Relaxed point defects in CuVO3 (R-3)

Each is one defect in a periodic cell, named by the atoms that it adds and removes. Nearby atoms may have rearranged, and its site needn't be the most stable one. Unless it was free, the lattice is the bulk crystal's, which may come from another functional.

Zr in place of one V atom (Cu38O114V37Zr, charge -1), relaxed in r2SCAN:
190
Lattice="7.393 9.9595 4.6863 12.3217 -1.4228 -4.6863 -4.9287 11.3823 -4.6863" pbc="T T T"
O 8.246 8.374 -8.288
O 5.592 10.01 -8.289
O 8.334 11.492 -8.288
Cu 7.391 9.959 -7.383
Cu 7.387 7.104 -6.687
Cu 4.922 11.389 -6.685
Cu 9.865 11.382 -6.685
O 8.995 4.398 -5.769
O 11.405 5.533 -5.784
O 6.462 5.57 -5.764
O 9.218 7.03 -5.782
O 1.552 8.697 -5.785
O 6.439 8.656 -5.787
O 3.941 9.842 -5.782
O 8.994 9.787 -5.785
O 11.657 11.349 -5.762
O 1.772 11.351 -5.766
O 6.739 11.435 -5.785
O 4.055 12.96 -5.764
O 9.014 13.007 -5.782
O 11.406 14.13 -5.767
O 9.218 15.649 -5.782
O 4.226 7.04 -5.743
O 11.502 8.677 -5.744
O 6.447 14.162 -5.743
V 12.337 4.245 -4.987
V 7.396 4.266 -4.981
V -0.03 8.533 -4.987
V 4.85 8.541 -4.972
V 9.89 8.467 -4.973
V 2.459 12.802 -4.981
V 12.32 12.809 -4.98
V 7.433 12.87 -4.972
V 9.868 17.101 -4.986
V 12.327 1.415 -4.385
V 9.88 5.649 -4.401
V 4.919 5.676 -4.386
V -2.477 9.956 -4.385
V 2.413 9.958 -4.401
V 12.334 9.96 -4.386
V 4.917 14.242 -4.386
V 9.879 14.271 -4.4
V 12.323 18.507 -4.385
Zr 7.389 9.959 -4.328
O 10.625 7.072 -3.653
O 3.273 8.601 -3.652
O 8.274 14.203 -3.651
O 8.327 0.118 -3.61
O 10.726 1.273 -3.614
O 8.06 2.877 -3.606
O 13.001 2.872 -3.612
O 10.808 4.343 -3.619
O 5.868 4.367 -3.614
O 3.323 5.51 -3.592
O 8.28 5.514 -3.614
O 13.197 5.512 -3.608
O 5.583 7.116 -3.607
O 0.637 7.154 -3.609
O -1.552 8.644 -3.612
O 13.276 8.661 -3.593
O 0.817 9.808 -3.617
O 10.755 9.816 -3.605
O -1.799 11.414 -3.615
O 3.097 11.412 -3.615
O 12.994 11.436 -3.614
O 0.922 12.922 -3.606
O 5.832 12.946 -3.607
O 10.795 12.951 -3.614
O -1.601 14.069 -3.609
O 3.31 14.074 -3.613
O 13.19 14.079 -3.605
O 5.572 15.707 -3.594
O 10.548 15.727 -3.619
O 15.446 15.689 -3.611
O 8.339 17.212 -3.609
O 13.246 17.19 -3.616
O 10.725 18.361 -3.61
O 8.525 8.513 -3.543
O 5.57 9.699 -3.541
O 8.076 11.665 -3.543
Cu 4.926 2.84 -2.686
Cu 9.856 2.84 -2.675
Cu 14.798 2.855 -2.694
Cu -2.466 7.097 -2.694
Cu 2.429 7.088 -2.683
Cu 7.389 7.07 -2.678
Cu 12.357 7.099 -2.684
Cu -0.008 11.385 -2.675
Cu 4.889 11.407 -2.679
Cu 9.895 11.404 -2.677
Cu 14.789 11.385 -2.687
Cu 2.457 15.655 -2.687
Cu 7.385 15.693 -2.684
Cu 12.325 15.654 -2.675
Cu 9.84 19.928 -2.695
Cu 4.912 0 -2.005
Cu 2.469 4.253 -1.996
Cu 7.392 4.258 -1.996
Cu 12.333 4.275 -1.997
Cu -0.001 8.522 -1.997
Cu 4.89 8.499 -1.982
Cu 9.906 8.523 -1.981
Cu 14.794 8.548 -1.996
Cu 2.455 12.809 -1.996
Cu 12.328 12.809 -1.995
Cu 17.255 12.79 -2.005
Cu 7.378 12.854 -1.981
Cu 0.006 17.085 -2.005
Cu 4.912 17.074 -1.996
Cu 9.844 17.079 -1.996
O 4.059 1.575 -1.077
O 1.534 2.722 -1.073
O 6.451 2.727 -1.075
O -0.652 4.206 -1.08
O 4.266 4.226 -1.075
O 9.182 4.242 -1.076
O 1.615 5.838 -1.083
O 6.533 5.846 -1.08
O 11.463 5.848 -1.063
O 16.396 5.871 -1.081
O 4.001 7.002 -1.074
O 8.936 7.001 -1.058
O 13.85 7.018 -1.082
O 1.794 8.489 -1.061
O 6.744 8.496 -1.075
O 11.648 8.502 -1.073
O 16.588 8.505 -1.073
O 4.057 10.101 -1.058
O 8.983 10.131 -1.076
O 13.919 10.12 -1.076
O 1.544 11.267 -1.076
O 6.448 11.251 -1.075
O 11.384 11.273 -1.078
O 16.319 11.266 -1.077
O 4.258 12.759 -1.079
O 9.182 12.776 -1.057
O 14.125 12.761 -1.075
O 1.599 14.39 -1.077
O 6.526 14.374 -1.075
O 11.448 14.37 -1.077
O 3.99 15.532 -1.076
O 8.917 15.542 -1.061
O 1.796 17.037 -1.077
O 6.71 17.022 -1.081
O 4.053 18.651 -1.075
O 6.431 19.802 -1.081
V 2.465 1.414 -0.294
V 4.934 5.687 -0.297
V 9.86 5.691 -0.288
V 2.461 9.957 -0.289
V 7.392 9.959 -0.292
V 12.321 9.968 -0.296
V 17.256 9.965 -0.294
V 4.921 14.223 -0.297
V 9.855 14.23 -0.288
V 2.455 18.498 -0.295
V 4.925 2.845 0.297
V 2.471 7.113 0.298
V 7.397 7.118 0.297
V 12.316 7.122 0.297
V 4.927 11.373 0.297
V 9.847 11.385 0.298
V 14.784 11.383 0.297
V 2.462 15.649 0.296
V 7.385 15.642 0.297
O 5.595 4.308 1.072
O 3.409 5.805 1.074
O 8.321 5.811 1.084
O 5.797 6.961 1.075
O 10.723 6.965 1.085
O 3.132 8.57 1.084
O 8.058 8.579 1.083
O 12.98 8.589 1.074
O 5.862 10.071 1.084
O 10.784 10.078 1.074
O 3.332 11.227 1.084
O 8.252 11.226 1.085
O 13.183 11.229 1.074
O 5.592 12.838 1.073
O 10.519 12.839 1.084
O 3.394 14.339 1.072
O 8.317 14.341 1.084
O 5.784 15.484 1.075
Cu 4.93 8.539 2.003
Cu 9.852 8.54 2.003
Cu 7.39 12.802 2.003
Cu 7.392 9.959 2.686
O 6.46 8.429 3.614
O 9.182 9.917 3.615
O 6.533 11.532 3.614

Zr in place of one V atom (Cu38O114V37Zr, charge +1), relaxed in r2SCAN:
190
Lattice="7.393 9.9595 4.6863 12.3217 -1.4228 -4.6863 -4.9287 11.3823 -4.6863" pbc="T T T"
O 8.246 8.374 -8.282
O 5.59 10.009 -8.282
O 8.336 11.492 -8.28
Cu 7.39 9.959 -7.373
Cu 7.386 7.108 -6.689
Cu 4.931 11.388 -6.683
Cu 9.863 11.379 -6.686
O 8.999 4.399 -5.771
O 11.407 5.532 -5.781
O 6.463 5.576 -5.762
O 9.213 7.03 -5.786
O 1.551 8.699 -5.784
O 6.446 8.667 -5.768
O 11.498 8.673 -5.752
O 8.989 9.788 -5.766
O 3.948 9.85 -5.783
O 1.773 11.349 -5.771
O 11.654 11.347 -5.763
O 6.748 11.43 -5.761
O 4.058 12.958 -5.763
O 9.018 13.004 -5.779
O 11.405 14.132 -5.767
O 9.22 15.649 -5.78
O 4.23 7.049 -5.745
O 6.453 14.159 -5.744
V 12.343 4.241 -4.991
V 7.397 4.267 -4.986
V -0.033 8.532 -4.992
V 4.847 8.547 -4.981
V 9.892 8.46 -4.983
V 2.459 12.802 -4.987
V 12.32 12.81 -4.985
V 7.44 12.877 -4.977
V 9.869 17.105 -4.99
V 12.328 1.411 -4.376
V 9.884 5.64 -4.396
V 4.922 5.68 -4.38
V -2.48 9.957 -4.378
V 2.404 9.958 -4.396
V 12.334 9.962 -4.383
V 4.916 14.24 -4.38
V 9.881 14.278 -4.392
V 12.324 18.508 -4.377
Zr 7.396 9.957 -4.295
O 10.628 7.07 -3.658
O 3.271 8.599 -3.659
O 8.274 14.207 -3.65
O 8.322 0.118 -3.612
O 10.726 1.268 -3.605
O 8.057 2.876 -3.608
O 13.002 2.872 -3.609
O 10.81 4.34 -3.614
O 5.868 4.371 -3.612
O 3.326 5.517 -3.592
O 8.284 5.508 -3.613
O 13.201 5.511 -3.606
O 5.583 7.123 -3.602
O 0.633 7.154 -3.605
O -1.554 8.641 -3.613
O 13.273 8.66 -3.597
O 0.815 9.807 -3.613
O 10.754 9.809 -3.605
O -1.801 11.414 -3.611
O 3.087 11.412 -3.615
O 12.992 11.434 -3.613
O 0.921 12.922 -3.609
O 5.835 12.945 -3.602
O 10.799 12.957 -3.612
O -1.599 14.072 -3.608
O 3.311 14.072 -3.61
O 13.192 14.075 -3.605
O 5.574 15.703 -3.594
O 10.547 15.731 -3.611
O 15.447 15.685 -3.612
O 8.336 17.213 -3.608
O 13.248 17.19 -3.61
O 10.722 18.363 -3.609
O 8.526 8.498 -3.517
O 5.561 9.709 -3.517
O 8.087 11.67 -3.512
Cu 4.927 2.842 -2.685
Cu 9.856 2.838 -2.673
Cu 14.799 2.859 -2.69
Cu -2.463 7.099 -2.691
Cu 2.431 7.094 -2.678
Cu 7.39 7.061 -2.663
Cu 12.36 7.1 -2.681
Cu -0.008 11.391 -2.674
Cu 4.879 11.415 -2.667
Cu 9.905 11.413 -2.664
Cu 14.789 11.385 -2.688
Cu 2.457 15.657 -2.685
Cu 7.386 15.697 -2.678
Cu 12.329 15.656 -2.673
Cu 9.84 19.93 -2.693
Cu 4.91 0 -2.008
Cu 2.47 4.251 -1.995
Cu 7.397 4.254 -1.998
Cu 12.335 4.273 -1.998
Cu 0 8.514 -1.997
Cu 4.892 8.483 -2.003
Cu 9.918 8.525 -2.005
Cu 14.794 8.548 -1.997
Cu 2.451 12.803 -1.998
Cu 12.329 12.814 -1.995
Cu 17.255 12.787 -2.007
Cu 7.369 12.859 -1.999
Cu 0.009 17.083 -2.007
Cu 4.912 17.071 -1.996
Cu 9.842 17.081 -1.996
O 4.06 1.578 -1.078
O 1.533 2.721 -1.069
O 6.453 2.727 -1.077
O -0.651 4.206 -1.078
O 4.269 4.232 -1.079
O 9.186 4.239 -1.076
O 1.619 5.839 -1.084
O 11.465 5.848 -1.064
O 6.54 5.851 -1.083
O 16.396 5.869 -1.08
O 4.01 7.009 -1.07
O 8.945 7.003 -1.052
O 13.848 7.021 -1.081
O 1.798 8.488 -1.063
O 6.748 8.498 -1.067
O 11.638 8.505 -1.073
O 16.59 8.504 -1.07
O 4.057 10.094 -1.056
O 8.982 10.134 -1.071
O 13.912 10.121 -1.081
O 1.542 11.267 -1.074
O 6.453 11.25 -1.07
O 11.375 11.277 -1.084
O 16.318 11.265 -1.077
O 4.263 12.751 -1.086
O 14.125 12.764 -1.078
O 1.597 14.387 -1.08
O 6.532 14.364 -1.074
O 11.45 14.378 -1.076
O 3.994 15.526 -1.08
O 8.917 15.546 -1.059
O 1.8 17.034 -1.077
O 6.711 17.019 -1.083
O 4.053 18.651 -1.073
O 6.432 19.802 -1.08
O 9.179 12.784 -1.049
V 2.465 1.414 -0.296
V 4.941 5.687 -0.302
V 9.864 5.689 -0.292
V 2.461 9.954 -0.293
V 7.394 9.961 -0.291
V 12.317 9.972 -0.303
V 17.254 9.965 -0.295
V 4.921 14.218 -0.303
V 9.856 14.238 -0.291
V 2.456 18.497 -0.297
V 4.924 2.846 0.3
V 2.472 7.115 0.304
V 7.402 7.121 0.31
V 12.314 7.121 0.304
V 4.927 11.37 0.305
V 9.845 11.39 0.309
V 14.783 11.382 0.299
V 2.463 15.647 0.299
V 7.388 15.642 0.306
O 5.596 4.312 1.07
O 3.411 5.805 1.07
O 8.323 5.808 1.085
O 5.802 6.962 1.079
O 10.722 6.963 1.088
O 3.13 8.572 1.087
O 8.061 8.581 1.091
O 12.976 8.591 1.07
O 5.862 10.068 1.087
O 10.782 10.082 1.077
O 3.332 11.226 1.085
O 8.25 11.228 1.091
O 13.178 11.229 1.07
O 5.59 12.835 1.075
O 10.52 12.844 1.087
O 3.398 14.334 1.067
O 8.32 14.345 1.089
O 5.783 15.482 1.072
Cu 4.929 8.538 2.008
Cu 9.856 8.541 2.008
Cu 7.388 12.806 2.01
Cu 7.391 9.958 2.687
O 6.46 8.429 3.618
O 9.184 9.916 3.617
O 6.534 11.531 3.619

Zr in place of one V atom (Cu38O114V37Zr, atomic moments summing to 1.1 μB), loosely relaxed in r2SCAN:
190
Lattice="7.393 9.9595 4.6863 12.3217 -1.4228 -4.6863 -4.9287 11.3823 -4.6863" pbc="T T T"
O 8.248 8.372 -8.283
O 5.592 10.006 -8.279
O 8.336 11.488 -8.283
Cu 7.392 9.957 -7.372
Cu 7.384 7.102 -6.688
Cu 4.933 11.386 -6.68
Cu 9.865 11.373 -6.683
O 8.998 4.391 -5.766
O 11.402 5.523 -5.786
O 6.462 5.566 -5.764
O 9.211 7.028 -5.785
O 1.553 8.697 -5.786
O 6.448 8.656 -5.767
O 11.501 8.671 -5.756
O 3.953 9.842 -5.78
O 8.991 9.778 -5.765
O 1.775 11.345 -5.771
O 11.66 11.343 -5.766
O 6.752 11.424 -5.761
O 4.059 12.956 -5.764
O 9.019 12.995 -5.785
O 11.405 14.128 -5.771
O 9.224 15.645 -5.785
O 4.232 7.043 -5.742
O 6.454 14.155 -5.749
V 12.344 4.237 -4.991
V 7.393 4.258 -4.984
V -0.032 8.529 -4.992
V 4.851 8.541 -4.973
V 9.899 8.452 -4.982
V 2.459 12.797 -4.986
V 12.324 12.808 -4.99
V 7.443 12.875 -4.977
V 9.869 17.102 -4.99
V 12.33 1.409 -4.38
V 9.884 5.63 -4.401
V 4.925 5.674 -4.385
V -2.477 9.954 -4.383
V 2.409 9.954 -4.399
V 12.341 9.962 -4.388
V 4.918 14.23 -4.386
V 9.884 14.275 -4.402
V 12.325 18.504 -4.379
Zr 7.4 9.949 -4.297
O 10.635 7.064 -3.67
O 3.275 8.598 -3.656
O 8.276 14.203 -3.661
O 8.321 0.111 -3.61
O 10.728 1.263 -3.607
O 8.06 2.868 -3.609
O 13.005 2.868 -3.613
O 10.811 4.334 -3.615
O 5.87 4.362 -3.615
O 3.326 5.509 -3.597
O 8.284 5.503 -3.615
O 13.199 5.506 -3.611
O 5.585 7.111 -3.602
O 0.637 7.15 -3.61
O -1.551 8.639 -3.616
O 13.271 8.656 -3.596
O 0.817 9.806 -3.617
O 10.761 9.803 -3.608
O -1.802 11.413 -3.611
O 3.096 11.408 -3.616
O 12.997 11.431 -3.618
O 0.925 12.916 -3.609
O 5.839 12.941 -3.606
O 10.8 12.952 -3.619
O -1.596 14.069 -3.614
O 3.315 14.067 -3.614
O 13.192 14.073 -3.611
O 5.575 15.696 -3.599
O 10.547 15.727 -3.616
O 15.451 15.683 -3.609
O 8.338 17.207 -3.609
O 13.249 17.188 -3.606
O 10.722 18.358 -3.611
O 8.532 8.495 -3.502
O 5.568 9.7 -3.519
O 8.095 11.66 -3.511
Cu 4.93 2.833 -2.691
Cu 9.856 2.832 -2.675
Cu 14.803 2.851 -2.698
Cu 7.387 7.048 -2.667
Cu -2.46 7.092 -2.694
Cu 2.433 7.087 -2.683
Cu 12.355 7.095 -2.678
Cu -0.008 11.384 -2.675
Cu 4.882 11.407 -2.668
Cu 9.911 11.407 -2.665
Cu 14.787 11.383 -2.684
Cu 2.456 15.647 -2.688
Cu 7.383 15.682 -2.678
Cu 12.323 15.65 -2.675
Cu 9.838 19.922 -2.693
Cu 4.913 -0.005 -2.013
Cu 2.47 4.249 -1.998
Cu 7.396 4.25 -1.997
Cu 12.338 4.273 -1.998
Cu 0.003 8.512 -1.998
Cu 4.893 8.487 -1.992
Cu 9.916 8.529 -2.013
Cu 14.8 8.545 -1.995
Cu 2.454 12.802 -1.999
Cu 7.368 12.844 -1.996
Cu 12.332 12.814 -2
Cu 17.255 12.785 -2.007
Cu 0.011 17.082 -2.007
Cu 4.912 17.072 -1.999
Cu 9.846 17.078 -1.993
O 4.061 1.572 -1.081
O 1.536 2.718 -1.07
O 6.454 2.72 -1.081
O -0.649 4.199 -1.08
O 4.27 4.226 -1.082
O 9.184 4.235 -1.076
O 1.62 5.833 -1.086
O 6.543 5.846 -1.08
O 11.464 5.846 -1.065
O 16.398 5.869 -1.082
O 4.01 7.005 -1.07
O 8.944 6.995 -1.05
O 13.848 7.018 -1.085
O 1.797 8.484 -1.063
O 6.745 8.496 -1.073
O 11.625 8.502 -1.073
O 16.591 8.501 -1.069
O 8.981 10.13 -1.076
O 13.911 10.114 -1.087
O 6.45 11.246 -1.074
O 1.543 11.265 -1.074
O 11.374 11.277 -1.096
O 16.319 11.26 -1.074
O 4.258 12.748 -1.082
O 14.128 12.755 -1.082
O 1.599 14.389 -1.085
O 6.531 14.358 -1.075
O 11.449 14.372 -1.081
O 3.995 15.526 -1.081
O 8.918 15.54 -1.064
O 1.801 17.033 -1.077
O 6.711 17.016 -1.083
O 4.055 18.648 -1.074
O 6.431 19.798 -1.084
O 4.057 10.094 -1.049
O 9.179 12.779 -1.048
V 2.468 1.41 -0.296
V 4.94 5.681 -0.3
V 9.864 5.679 -0.288
V 2.457 9.952 -0.287
V 7.39 9.955 -0.29
V 12.315 9.974 -0.307
V 17.259 9.961 -0.29
V 4.917 14.215 -0.301
V 9.858 14.237 -0.29
V 2.457 18.496 -0.293
V 4.928 2.839 0.292
V 2.472 7.11 0.3
V 7.403 7.116 0.304
V 12.315 7.115 0.301
V 4.924 11.365 0.306
V 9.84 11.39 0.303
V 14.787 11.374 0.293
V 2.465 15.65 0.294
V 7.388 15.639 0.3
O 5.599 4.305 1.065
O 3.413 5.802 1.07
O 8.324 5.806 1.086
O 5.804 6.955 1.078
O 10.726 6.955 1.089
O 3.127 8.568 1.089
O 8.061 8.579 1.087
O 12.977 8.587 1.064
O 5.862 10.063 1.088
O 10.78 10.081 1.067
O 3.332 11.223 1.092
O 8.249 11.229 1.09
O 13.178 11.222 1.062
O 5.588 12.832 1.076
O 10.521 12.839 1.084
O 3.396 14.332 1.064
O 8.322 14.344 1.087
O 5.784 15.478 1.07
Cu 4.93 8.53 2.007
Cu 9.857 8.539 2.001
Cu 7.387 12.803 2.007
Cu 7.393 9.956 2.688
O 6.461 8.426 3.619
O 9.184 9.913 3.617
O 6.535 11.527 3.618
